ZnGdPtGe2 (I-4m2)

ZnGdPtGe2 was modelled from MgLaPtGe2 (I-4m2; itself a constructed crystal) by replacing La by Gd, then replacing Mg by Zn.

How was it computed?
The geometry is from PBEsol (420 eV cutoff) under symmetry constraints. Values from the hybrid HSE06 follow a separate relaxation.

Computing times, on virtual CPUs of a shared AMD EPYC server
Method | k-points | One run
PBEsol | 9×9×9 | 67 s on 1 CPU
r2SCAN | 9×9×9 | 88 s on 1 CPU
HSE06 | 7×7×7 | 2.3 min on 8 CPUs
One run is the wall time to compute the 5-atom cell from scratch, at fixed geometry with those k-points, plus any analysis of its bands, orbitals and charges, which differs between methods.

A machine-learned potential finds that this structure, once disturbed, distorts and gains at least 5 meV per atom. PBEsol: This metal's shear constants change too much with the k-mesh or smearing to give. PBEsol: Without U the 4f levels lie too near the Fermi level. HSE06: An open 4f shell can settle in one of several states, which need not be the lowest. HSE06 tends to make a metal's bands too wide and its moments too large, so a GGA is often nearer to measurement. The density of states is a broadened average over interpolated bands, and can be 20% or more from the value at the Fermi level itself. Bulk ZnGdPtGe2 was computed with parallel spins. At its relaxed geometry under PBEsol, the lower of two antiparallel starts ends within 15 meV per magnetic atom, so the true order is left open.

Where are the atoms?
The crystal is tetragonal (I-4m2). Its primitive cell in JSON:
{"lattice_angstrom": [[-4.0913, 0.0, 0.0], [0.0, 4.0913, 0.0], [2.0456, -2.0456, -5.318]], "species": ["Zn", "Ge", "Ge", "Gd", "Pt"], "fractional": [[0.25, 0.75, 0.5], [0.614, 0.614, 0.228], [0.386, 0.386, 0.772], [0.0, 0.0, 0.0], [0.75, 0.25, 0.5]]}

What does the calculation predict?
Method | Formation energy (eV/atom) | Spin moment per atom (μB) | Volume per atom (Å³) | Density of states at E_F (states/eV per atom)
PBEsol | −0.725 | 1.39 | 17.80 | 0.28
HSE06 | −0.770 | 1.42 | 18.24 | 0.17

It has no band gap in PBEsol. It has none in HSE06 either.

What is known of its stability?
At 0 K, the machine-learned potential SevenNet-l3i5 finds it unstable, with imaginary vibration at the zone centre (down to 53i cm⁻¹).